Relaxed structures: F-43m CdTe(110) on P-3m1 Nd2O2Se(01-11)

5 cells of CdTe(110) on 5 of Nd2O2Se(01-11), with [1-1-2] along [1-213]; the film is strained by +3.3% and +0.4% in the plane and −1.7% along its normal. The learned potential PET-MAD placed the film on the substrate, for up to three pairs of terminations. DFT then relaxed up to 6 Å on each side of the interface, with the rest of the substrate held and the rest of the film rigid, and the same atoms of each slab alone.

The interface (50 Cd, 60 Nd, 60 O, 30 Se and 50 Te atoms), relaxed in r2SCAN+rVV10:
250
Lattice="-1.9953 7.8274 0 -17.9575 -7.8274 0 0 0 53.76" pbc="T T F"
O -17.96 -4.557 6.751
O -13.97 -4.557 6.751
O -11.974 3.271 6.751
O -7.984 3.271 6.751
O -3.993 3.271 6.751
Nd -15.967 -5.628 7.324
Se -15.965 -0.203 7.267
Se -11.974 -0.203 7.267
Se -7.983 -0.203 7.267
Se -3.993 -0.203 7.267
Nd -13.972 2.199 7.324
Nd -9.982 2.199 7.324
Nd -5.991 2.199 7.324
Nd -2 2.199 7.324
Se -1.998 7.625 7.267
Nd -17.96 -2.488 7.719
Nd -13.97 -2.488 7.719
Nd -9.979 -2.488 7.719
Nd -5.989 -2.488 7.719
Nd -3.994 5.339 7.719
O -15.963 -3.516 8.517
O -11.972 -3.516 8.517
O -9.977 4.312 8.517
O -5.986 4.312 8.517
O -1.996 4.312 8.517
O -15.964 -6.144 9.698
O -13.969 1.683 9.698
O -9.978 1.683 9.698
O -5.987 1.683 9.698
O -1.997 1.683 9.698
Nd -17.962 -7.215 10.479
Nd -15.966 0.613 10.479
Nd -11.976 0.613 10.479
Nd -7.985 0.613 10.479
Nd -3.995 0.613 10.479
Se -17.96 -1.695 10.651
Se -13.969 -1.695 10.651
Se -9.978 -1.695 10.651
Se -5.988 -1.695 10.651
Se -3.993 6.133 10.651
Nd -15.964 -4.022 10.834
Nd -11.973 -4.022 10.834
Nd -9.978 3.806 10.834
Nd -5.987 3.806 10.834
Nd -1.997 3.806 10.834
O -17.957 -5.101 11.62
O -13.967 -5.101 11.62
O -11.972 2.727 11.62
O -7.981 2.727 11.62
O -3.991 2.727 11.62
O -17.957 -7.701 12.908
O -15.962 0.127 12.908
O -11.972 0.127 12.908
O -7.981 0.127 12.908
O -3.991 0.127 12.908
Nd -17.957 -0.924 13.675
Nd -13.967 -0.924 13.675
Nd -9.976 -0.924 13.675
Nd -5.986 -0.924 13.675
Nd -3.991 6.903 13.675
Se -15.962 -3.25 13.814
Se -11.972 -3.25 13.814
Se -7.981 -3.25 13.814
Se -5.986 4.578 13.814
Se -1.995 4.578 13.814
Nd -17.957 -5.575 13.954
Nd -13.967 -5.575 13.954
Nd -11.972 2.252 13.954
Nd -7.981 2.252 13.954
Nd -3.991 2.252 13.954
O -15.962 -6.627 14.72
O -13.967 1.201 14.72
O -9.976 1.201 14.72
O -5.986 1.201 14.72
O -1.995 1.201 14.72
O -17.957 -1.399 16.009
O -13.967 -1.399 16.009
O -9.976 -1.399 16.009
O -5.986 -1.399 16.009
O -3.991 6.428 16.009
Nd -15.962 -2.45 16.776
Nd -11.972 -2.45 16.776
Nd -7.981 -2.45 16.776
Nd -5.986 5.377 16.776
Nd -1.995 5.377 16.776
Se -17.957 -4.776 16.915
Se -13.967 -4.776 16.915
Se -11.972 3.052 16.915
Se -7.981 3.052 16.915
Se -3.991 3.052 16.915
Nd -17.957 0.726 17.055
Nd -13.967 0.726 17.055
Nd -9.976 0.726 17.055
Nd -5.986 0.726 17.055
Nd -1.995 0.726 17.055
O -15.962 -0.325 17.821
O -11.972 -0.325 17.821
O -7.981 -0.325 17.821
O -3.991 -0.325 17.821
O -1.995 7.502 17.821
O -15.963 -2.888 19.112
O -11.963 -2.904 19.121
O -7.978 -2.928 19.119
O -6.002 4.89 19.096
O -2 4.914 19.099
Nd -17.985 -3.946 19.848
Nd -4.006 3.841 19.841
Nd -9.946 -3.97 19.89
Nd -13.974 -3.938 19.863
Nd -7.969 3.831 19.873
Se -15.96 -6.274 19.981
Se -5.994 1.508 20.038
Se -2.018 1.536 19.986
Se -13.95 1.539 20.071
Se -9.975 1.51 20.099
Nd -15.984 -0.778 20.163
Nd -11.962 -0.81 20.174
Nd -7.962 -0.805 20.204
Nd -3.992 -0.81 20.167
Nd -2.013 7.047 20.164
O -5.981 -1.897 20.938
O -17.95 -1.806 20.939
O -13.987 -1.771 20.935
O -9.985 -1.839 20.942
O -3.989 5.954 20.895
O -18.058 -4.465 22.094
O -14.024 -4.488 22.107
O -4.062 3.342 22.134
O -11.841 3.33 22.198
O -7.874 3.352 22.207
Nd -16.038 -5.449 22.828
Nd -2.063 2.331 22.9
Nd -13.943 2.443 22.91
Nd -5.958 2.278 23.005
Se -3.994 -0.064 23.09
Se -0.071 0.087 23.055
Nd -9.87 2.375 23.066
Nd -14.066 -2.355 23.247
Nd -5.883 -2.356 23.242
Se -7.928 -0.038 23.226
Nd -3.953 5.477 23.202
Nd -18.048 -2.347 23.258
Nd -9.915 -2.349 23.257
O -12.015 -3.246 23.48
Se -15.994 0.196 23.482
O -16.073 -3.384 23.718
Se -11.916 0.13 23.716
O -2.031 4.431 23.815
O -7.864 -3.3 23.934
O -5.836 4.411 24.11
Te -7.947 2.586 26.14
Te -3.439 1.702 26.225
Te -10.429 -3.463 26.336
Cd -11.825 -0.919 26.255
Cd -16.245 0.084 26.281
Cd -5.417 3.841 26.287
Cd -7.713 -3.09 26.44
Te -18.999 -0.494 26.355
Te -14.409 -1.974 26.482
Cd -0.738 1.634 26.885
Te -13.614 -5.89 28.407
Te -6.818 -1.116 28.371
Cd -4.134 -0.065 28.365
Te -11.184 0.585 28.544
Te -4.558 5.367 28.484
Te -17.921 -4.127 28.567
Cd -15.128 -3.548 28.644
Cd -8.422 1.22 28.558
Cd -12.927 2.813 28.616
Cd -1.75 5.909 28.62
Te -10.225 -3.363 30.774
Cd -7.47 -2.6 30.773
Te -14.615 -1.797 30.774
Cd -11.859 -1.035 30.773
Te -19.004 -0.232 30.774
Cd -16.249 0.53 30.773
Te -3.441 1.334 30.774
Cd -0.686 2.096 30.773
Te -7.831 2.899 30.774
Cd -5.075 3.661 30.773
Te -13.617 -5.711 33.042
Te -18.007 -4.146 33.042
Cd -15.251 -3.383 33.041
Te -6.833 -1.015 33.042
Cd -4.077 -0.252 33.041
Te -11.223 0.551 33.042
Cd -8.467 1.313 33.041
Cd -12.857 2.879 33.041
Te -4.439 5.247 33.042
Cd -1.683 6.01 33.041
Te -10.225 -3.363 35.31
Cd -7.47 -2.6 35.31
Te -14.615 -1.797 35.31
Cd -11.859 -1.035 35.31
Te -19.004 -0.232 35.31
Cd -16.249 0.53 35.31
Te -3.441 1.334 35.31
Cd -0.686 2.096 35.31
Te -7.831 2.899 35.31
Cd -5.075 3.661 35.31
Te -13.617 -5.711 37.578
Te -18.007 -4.146 37.578
Cd -15.251 -3.383 37.578
Te -6.833 -1.015 37.578
Cd -4.077 -0.252 37.578
Te -11.223 0.551 37.578
Cd -8.467 1.313 37.578
Cd -12.857 2.879 37.578
Te -4.439 5.247 37.578
Cd -1.683 6.01 37.578
Te -10.225 -3.363 39.847
Cd -7.47 -2.6 39.846
Te -14.615 -1.797 39.847
Cd -11.859 -1.035 39.846
Te -19.004 -0.232 39.847
Cd -16.249 0.53 39.846
Te -3.441 1.334 39.847
Cd -0.686 2.096 39.846
Te -7.831 2.899 39.847
Cd -5.075 3.661 39.846
Te -13.617 -5.711 42.115
Te -18.007 -4.146 42.115
Cd -15.251 -3.383 42.114
Te -6.833 -1.015 42.115
Cd -4.077 -0.252 42.114
Te -11.223 0.551 42.115
Cd -8.467 1.313 42.114
Cd -12.857 2.879 42.114
Te -4.439 5.247 42.115
Cd -1.683 6.01 42.114
Te -10.204 -3.329 44.353
Te -14.594 -1.763 44.353
Te -18.983 -0.198 44.353
Te -3.42 1.368 44.353
Te -7.81 2.933 44.353
Cd -7.445 -2.563 44.451
Cd -11.835 -0.998 44.451
Cd -16.225 0.568 44.451
Cd -0.661 2.133 44.451
Cd -5.051 3.699 44.451
Cd -15.43 -3.826 46.025
Cd -4.256 -0.695 46.025
Cd -8.646 0.87 46.025
Cd -13.035 2.436 46.025
Cd -1.862 5.567 46.025
Te -13.668 -5.835 46.809
Te -18.058 -4.27 46.809
Te -6.884 -1.139 46.809
Te -11.274 0.427 46.809
Te -4.49 5.123 46.809

The strained slab of F-43m CdTe(110) alone (50 Cd and 50 Te atoms), relaxed in r2SCAN+rVV10:
100
Lattice="-1.9953 7.8274 0 -17.9575 -7.8274 0 0 0 34.56" pbc="T T F"
Te -10.32 -3.426 6.915
Te -14.71 -1.86 6.916
Te -19.099 -0.295 6.915
Te -3.536 1.27 6.915
Te -7.925 2.835 6.915
Cd -7.69 -2.98 7.7
Cd -12.079 -1.414 7.699
Cd -16.469 0.152 7.698
Cd -0.905 1.718 7.698
Cd -5.295 3.283 7.698
Cd -15.268 -3.281 9.273
Cd -4.094 -0.149 9.273
Cd -8.484 1.415 9.273
Cd -12.873 2.981 9.273
Cd -1.7 6.112 9.272
Te -13.639 -5.612 9.374
Te -18.029 -4.046 9.374
Te -6.855 -0.915 9.374
Te -11.245 0.65 9.374
Te -4.462 5.347 9.374
Te -10.264 -3.299 11.61
Cd -7.508 -2.536 11.609
Te -14.653 -1.733 11.61
Cd -11.898 -0.971 11.609
Te -19.043 -0.168 11.61
Cd -16.287 0.595 11.609
Te -3.48 1.398 11.61
Cd -0.724 2.16 11.609
Te -7.869 2.963 11.61
Cd -5.114 3.726 11.609
Te -13.655 -5.647 13.878
Te -18.045 -4.081 13.878
Cd -15.29 -3.319 13.877
Te -6.872 -0.95 13.878
Cd -4.116 -0.188 13.877
Te -11.261 0.615 13.878
Cd -8.505 1.377 13.877
Cd -12.895 2.943 13.877
Te -4.477 5.311 13.878
Cd -1.722 6.074 13.877
Te -10.264 -3.299 16.146
Cd -7.508 -2.536 16.146
Te -14.653 -1.733 16.146
Cd -11.898 -0.971 16.146
Te -19.043 -0.168 16.146
Cd -16.287 0.595 16.146
Te -3.48 1.398 16.146
Cd -0.724 2.16 16.146
Te -7.869 2.963 16.146
Cd -5.114 3.726 16.146
Te -13.655 -5.647 18.414
Te -18.045 -4.081 18.414
Cd -15.29 -3.319 18.414
Te -6.872 -0.95 18.414
Cd -4.116 -0.188 18.414
Te -11.261 0.615 18.414
Cd -8.505 1.377 18.414
Cd -12.895 2.943 18.414
Te -4.477 5.311 18.414
Cd -1.722 6.074 18.414
Te -10.264 -3.299 20.683
Cd -7.508 -2.536 20.682
Te -14.653 -1.733 20.683
Cd -11.898 -0.971 20.682
Te -19.043 -0.168 20.683
Cd -16.287 0.595 20.682
Te -3.48 1.398 20.683
Cd -0.724 2.16 20.682
Te -7.869 2.963 20.683
Cd -5.114 3.726 20.682
Te -13.655 -5.647 22.951
Te -18.045 -4.081 22.951
Cd -15.29 -3.319 22.95
Te -6.872 -0.95 22.951
Cd -4.116 -0.188 22.95
Te -11.261 0.615 22.951
Cd -8.505 1.377 22.95
Cd -12.895 2.943 22.95
Te -4.477 5.311 22.951
Cd -1.722 6.074 22.95
Te -10.242 -3.265 25.188
Te -14.632 -1.699 25.188
Te -19.021 -0.134 25.188
Te -3.458 1.432 25.188
Te -7.848 2.997 25.188
Cd -7.484 -2.499 25.287
Cd -11.873 -0.934 25.287
Cd -16.263 0.632 25.287
Cd -0.7 2.197 25.287
Cd -5.089 3.763 25.287
Cd -15.468 -3.762 26.861
Cd -4.294 -0.631 26.861
Cd -8.684 0.935 26.861
Cd -13.074 2.5 26.861
Cd -1.9 5.631 26.861
Te -13.707 -5.771 27.645
Te -18.096 -4.206 27.645
Te -6.923 -1.075 27.645
Te -11.312 0.491 27.645
Te -4.528 5.187 27.645
